Relaxed structures from a DFT study of SiF2I2 adsorbed on Si-terminated C54-TiSi2(111)

They can include metastable forms and reference structures, such as a clean host or a free molecule. Learned potentials proposed many of the starting structures, and made any amorphous part.

A slab (F2I2Si49Ti24), relaxed in rev-vdW-DF2 with the first 30 atoms held:
77
Lattice="11.8869 0 0 -3.2621 11.4608 0 0 0 25" pbc="T T F"
Si 0.07 2.651 6
Si 6.014 2.651 6
Si 2.945 6.471 6
Si 8.889 6.471 6
Si -0.123 10.292 6
Si 5.82 10.292 6
Si 3.042 1.896 6.934
Si 8.986 1.896 6.934
Si -0.026 5.716 6.934
Si 5.917 5.716 6.934
Si 2.849 9.536 6.934
Si 8.792 9.536 6.934
Ti 5.072 0.384 7.256
Ti 11.016 0.384 7.256
Ti 2.004 4.204 7.256
Ti 7.947 4.204 7.256
Ti -1.065 8.024 7.256
Ti 4.879 8.024 7.256
Ti -0.968 3.448 8.19
Ti 4.975 3.448 8.19
Ti 1.907 7.269 8.19
Ti 7.85 7.269 8.19
Ti -1.162 11.089 8.19
Ti 4.782 11.089 8.19
Si 1.062 1.936 8.512
Si 7.005 1.936 8.512
Si 3.937 5.757 8.512
Si 9.88 5.757 8.512
Si 0.868 9.577 8.512
Si 6.812 9.577 8.512
Si 3.997 1.21 9.459
Si 9.94 1.211 9.457
Si 0.929 5.031 9.458
Si 6.871 5.032 9.457
Si -2.139 8.851 9.459
Si 3.803 8.851 9.458
Si 2.92 3.452 9.735
Si 8.864 3.451 9.733
Si -0.148 7.273 9.737
Si 5.795 7.274 9.736
Si 2.727 11.092 9.736
Si 8.67 11.093 9.736
Si -0.05 2.701 10.536
Si 5.893 2.703 10.537
Si 2.826 6.523 10.539
Si 8.768 6.522 10.538
Si -0.242 10.343 10.541
Si 5.699 10.341 10.537
Ti 1.992 1.184 11.13
Ti 7.936 1.183 11.122
Ti -1.076 5.003 11.126
Ti 4.867 5.005 11.127
Ti 1.799 8.824 11.127
Ti 7.742 8.825 11.129
Ti 4.925 0.45 11.899
Ti 10.869 0.451 11.899
Ti 1.857 4.271 11.899
Ti 7.797 4.271 11.895
Ti -1.211 8.091 11.902
Ti 4.73 8.092 11.9
Si 3.808 2.752 12.262
Si 9.75 2.752 12.255
Si 0.736 6.571 12.268
Si 6.68 6.572 12.265
Si -2.329 10.393 12.262
Si 3.612 10.395 12.268
Si 0.196 2.614 12.895
Si 6.146 2.606 12.898
Si 3.073 6.429 12.898
Si 9.015 6.43 12.897
Si 0.006 10.25 12.902
Si 5.949 10.251 12.896
I 7.718 0.927 16.018
F 11.019 1.06 16.005
I 10.089 4.23 16.148
Si 9.842 1.881 16.699
F 10.02 1.693 18.269

A slab (F2I2Si49Ti24), relaxed in rev-vdW-DF2 with the first 30 atoms held:
77
Lattice="11.8869 0 0 -3.2621 11.4608 0 0 0 25" pbc="T T F"
Si 0.07 2.651 6
Si 6.014 2.651 6
Si 2.945 6.471 6
Si 8.889 6.471 6
Si -0.123 10.292 6
Si 5.82 10.292 6
Si 3.042 1.896 6.934
Si 8.986 1.896 6.934
Si -0.026 5.716 6.934
Si 5.917 5.716 6.934
Si 2.849 9.536 6.934
Si 8.792 9.536 6.934
Ti 5.072 0.384 7.256
Ti 11.016 0.384 7.256
Ti 2.004 4.204 7.256
Ti 7.947 4.204 7.256
Ti -1.065 8.024 7.256
Ti 4.879 8.024 7.256
Ti -0.968 3.448 8.19
Ti 4.975 3.448 8.19
Ti 1.907 7.269 8.19
Ti 7.85 7.269 8.19
Ti -1.162 11.089 8.19
Ti 4.782 11.089 8.19
Si 1.062 1.936 8.512
Si 7.005 1.936 8.512
Si 3.937 5.757 8.512
Si 9.88 5.757 8.512
Si 0.868 9.577 8.512
Si 6.812 9.577 8.512
Si 3.997 1.21 9.459
Si 9.941 1.211 9.457
Si 0.929 5.03 9.457
Si 6.872 5.031 9.459
Si -2.139 8.852 9.459
Si 3.804 8.851 9.459
Si 2.92 3.453 9.735
Si 8.865 3.451 9.735
Si -0.148 7.272 9.736
Si 5.796 7.273 9.737
Si 2.726 11.092 9.735
Si 8.67 11.093 9.736
Si -0.051 2.701 10.537
Si 5.893 2.703 10.536
Si 2.825 6.522 10.539
Si 8.768 6.524 10.536
Si -0.242 10.343 10.539
Si 5.701 10.343 10.54
Ti 1.992 1.184 11.129
Ti 7.934 1.184 11.121
Ti -1.077 5.003 11.122
Ti 4.867 5.005 11.13
Ti 1.799 8.824 11.128
Ti 7.742 8.825 11.127
Ti 4.926 0.45 11.9
Ti 10.869 0.451 11.899
Ti 1.855 4.27 11.899
Ti 7.798 4.273 11.895
Ti -1.213 8.092 11.899
Ti 4.73 8.09 11.901
Si 3.807 2.752 12.264
Si 9.746 2.753 12.262
Si 0.734 6.57 12.267
Si 6.682 6.573 12.268
Si -2.331 10.392 12.264
Si 3.615 10.394 12.264
Si 0.194 2.613 12.897
Si 6.144 2.607 12.896
Si 3.072 6.426 12.899
Si 9.018 6.428 12.896
Si 0.004 10.249 12.899
Si 5.952 10.244 12.899
F 7.529 4.577 15.916
I 8.631 1.459 15.954
I -1.071 4.882 16.039
Si 8.726 3.79 16.614
F 8.494 3.905 18.184

A slab (F2I2Si49Ti24), relaxed in rev-vdW-DF2 with the first 30 atoms held:
77
Lattice="11.8869 0 0 -3.2621 11.4608 0 0 0 25" pbc="T T F"
Si 0.07 2.651 6
Si 6.014 2.651 6
Si 2.945 6.471 6
Si 8.889 6.471 6
Si -0.123 10.292 6
Si 5.82 10.292 6
Si 3.042 1.896 6.934
Si 8.986 1.896 6.934
Si -0.026 5.716 6.934
Si 5.917 5.716 6.934
Si 2.849 9.536 6.934
Si 8.792 9.536 6.934
Ti 5.072 0.384 7.256
Ti 11.016 0.384 7.256
Ti 2.004 4.204 7.256
Ti 7.947 4.204 7.256
Ti -1.065 8.024 7.256
Ti 4.879 8.024 7.256
Ti -0.968 3.448 8.19
Ti 4.975 3.448 8.19
Ti 1.907 7.269 8.19
Ti 7.85 7.269 8.19
Ti -1.162 11.089 8.19
Ti 4.782 11.089 8.19
Si 1.062 1.936 8.512
Si 7.005 1.936 8.512
Si 3.937 5.757 8.512
Si 9.88 5.757 8.512
Si 0.868 9.577 8.512
Si 6.812 9.577 8.512
Si 3.997 1.209 9.459
Si 9.94 1.211 9.456
Si 0.929 5.031 9.458
Si 6.871 5.032 9.458
Si -2.14 8.851 9.459
Si 3.803 8.851 9.458
Si 2.92 3.452 9.735
Si 8.864 3.452 9.734
Si -0.148 7.273 9.737
Si 5.795 7.274 9.736
Si 2.727 11.092 9.736
Si 8.67 11.093 9.736
Si -0.05 2.702 10.536
Si 5.893 2.703 10.538
Si 2.826 6.523 10.539
Si 8.768 6.522 10.538
Si -0.242 10.343 10.541
Si 5.699 10.341 10.537
Ti 1.992 1.185 11.13
Ti 7.936 1.184 11.123
Ti -1.076 5.003 11.126
Ti 4.867 5.005 11.127
Ti 1.799 8.825 11.127
Ti 7.742 8.825 11.129
Ti 4.925 0.45 11.899
Ti 10.869 0.451 11.899
Ti 1.858 4.271 11.899
Ti 7.797 4.271 11.896
Ti -1.211 8.091 11.902
Ti 4.73 8.093 11.9
Si 3.809 2.752 12.262
Si 9.751 2.752 12.255
Si 0.737 6.571 12.268
Si 6.681 6.572 12.264
Si -2.328 10.393 12.262
Si 3.612 10.395 12.268
Si 0.198 2.614 12.895
Si 6.147 2.605 12.899
Si 3.074 6.429 12.898
Si 9.015 6.43 12.897
Si 0.007 10.25 12.902
Si 5.949 10.251 12.896
I 7.673 0.901 16.028
F 10.975 0.998 15.963
I 10.081 4.176 16.147
Si 9.819 1.825 16.683
F 10.02 1.623 18.248

A slab (F2I2Si49Ti24), relaxed in rev-vdW-DF2 with the first 30 atoms held:
77
Lattice="11.8869 0 0 -3.2621 11.4608 0 0 0 25" pbc="T T F"
Si 0.07 2.651 6
Si 6.014 2.651 6
Si 2.945 6.471 6
Si 8.889 6.471 6
Si -0.123 10.292 6
Si 5.82 10.292 6
Si 3.042 1.896 6.934
Si 8.986 1.896 6.934
Si -0.026 5.716 6.934
Si 5.917 5.716 6.934
Si 2.849 9.536 6.934
Si 8.792 9.536 6.934
Ti 5.072 0.384 7.256
Ti 11.016 0.384 7.256
Ti 2.004 4.204 7.256
Ti 7.947 4.204 7.256
Ti -1.065 8.024 7.256
Ti 4.879 8.024 7.256
Ti -0.968 3.448 8.19
Ti 4.975 3.448 8.19
Ti 1.907 7.269 8.19
Ti 7.85 7.269 8.19
Ti -1.162 11.089 8.19
Ti 4.782 11.089 8.19
Si 1.062 1.936 8.512
Si 7.005 1.936 8.512
Si 3.937 5.757 8.512
Si 9.88 5.757 8.512
Si 0.868 9.577 8.512
Si 6.812 9.577 8.512
Si 3.997 1.211 9.459
Si 9.941 1.21 9.457
Si 0.929 5.031 9.459
Si 6.873 5.032 9.459
Si -2.14 8.851 9.459
Si 3.804 8.851 9.457
Si 2.921 3.453 9.737
Si 8.864 3.451 9.736
Si -0.149 7.272 9.735
Si 5.796 7.273 9.736
Si 2.728 11.092 9.735
Si 8.67 11.093 9.735
Si -0.05 2.702 10.539
Si 5.893 2.704 10.536
Si 2.826 6.523 10.54
Si 8.77 6.523 10.539
Si -0.244 10.343 10.536
Si 5.699 10.341 10.537
Ti 1.992 1.185 11.13
Ti 7.935 1.183 11.122
Ti -1.076 5.004 11.129
Ti 4.867 5.005 11.128
Ti 1.797 8.824 11.122
Ti 7.742 8.825 11.129
Ti 10.867 0.449 11.899
Ti 4.923 0.452 11.895
Ti 1.855 4.269 11.902
Ti 7.799 4.271 11.898
Ti -1.211 8.09 11.9
Ti 4.732 8.091 11.899
Si 3.807 2.752 12.268
Si 9.746 2.75 12.267
Si 0.74 6.574 12.265
Si 6.681 6.572 12.264
Si -2.33 10.393 12.264
Si 3.609 10.393 12.262
Si 0.197 2.606 12.9
Si 6.144 2.608 12.896
Si 3.077 6.424 12.899
Si 9.016 6.428 12.899
Si 0.007 10.248 12.895
Si 5.944 10.253 12.897
F 4.663 0.775 15.91
I 7.951 1.071 16.04
I 2.495 9.114 15.961
Si 2.595 11.448 16.614
F 5.621 0.107 18.183

A slab (F2I2Si49Ti24), relaxed in rev-vdW-DF2 with the first 30 atoms held:
77
Lattice="11.8869 0 0 -3.2621 11.4608 0 0 0 25" pbc="T T F"
Si 0.07 2.651 6
Si 6.014 2.651 6
Si 2.945 6.471 6
Si 8.889 6.471 6
Si -0.123 10.292 6
Si 5.82 10.292 6
Si 3.042 1.896 6.934
Si 8.986 1.896 6.934
Si -0.026 5.716 6.934
Si 5.917 5.716 6.934
Si 2.849 9.536 6.934
Si 8.792 9.536 6.934
Ti 5.072 0.384 7.256
Ti 11.016 0.384 7.256
Ti 2.004 4.204 7.256
Ti 7.947 4.204 7.256
Ti -1.065 8.024 7.256
Ti 4.879 8.024 7.256
Ti -0.968 3.448 8.19
Ti 4.975 3.448 8.19
Ti 1.907 7.269 8.19
Ti 7.85 7.269 8.19
Ti -1.162 11.089 8.19
Ti 4.782 11.089 8.19
Si 1.062 1.936 8.512
Si 7.005 1.936 8.512
Si 3.937 5.757 8.512
Si 9.88 5.757 8.512
Si 0.868 9.577 8.512
Si 6.812 9.577 8.512
Si 3.998 1.21 9.46
Si 9.94 1.21 9.457
Si 0.93 5.031 9.457
Si 6.872 5.032 9.458
Si -2.139 8.851 9.459
Si 3.803 8.851 9.459
Si 2.921 3.452 9.735
Si 8.865 3.452 9.734
Si -0.148 7.272 9.737
Si 5.795 7.274 9.736
Si 2.727 11.093 9.737
Si 8.67 11.093 9.735
Si -0.052 2.701 10.534
Si 5.894 2.703 10.536
Si 2.825 6.522 10.538
Si 8.768 6.524 10.539
Si -0.242 10.343 10.54
Si 5.699 10.343 10.538
Ti 1.991 1.184 11.129
Ti 7.935 1.184 11.124
Ti -1.077 5.003 11.121
Ti 4.867 5.005 11.129
Ti 1.799 8.824 11.129
Ti 7.742 8.826 11.128
Ti 4.925 0.45 11.902
Ti 10.869 0.451 11.898
Ti 1.856 4.272 11.898
Ti 7.799 4.273 11.894
Ti -1.214 8.09 11.901
Ti 4.731 8.091 11.901
Si 3.804 2.752 12.263
Si 9.749 2.754 12.26
Si 0.732 6.571 12.273
Si 6.683 6.573 12.264
Si -2.33 10.392 12.263
Si 3.613 10.394 12.27
Si 0.198 2.611 12.892
Si 6.139 2.613 12.894
Si 3.069 6.43 12.898
Si 9.018 6.426 12.9
Si 0.004 10.249 12.901
Si 5.95 10.25 12.897
I 8.506 1.602 16.034
I -1.087 4.964 16.005
F -0.099 1.827 16.327
Si 10.533 2.687 16.804
F 10.555 2.685 18.395
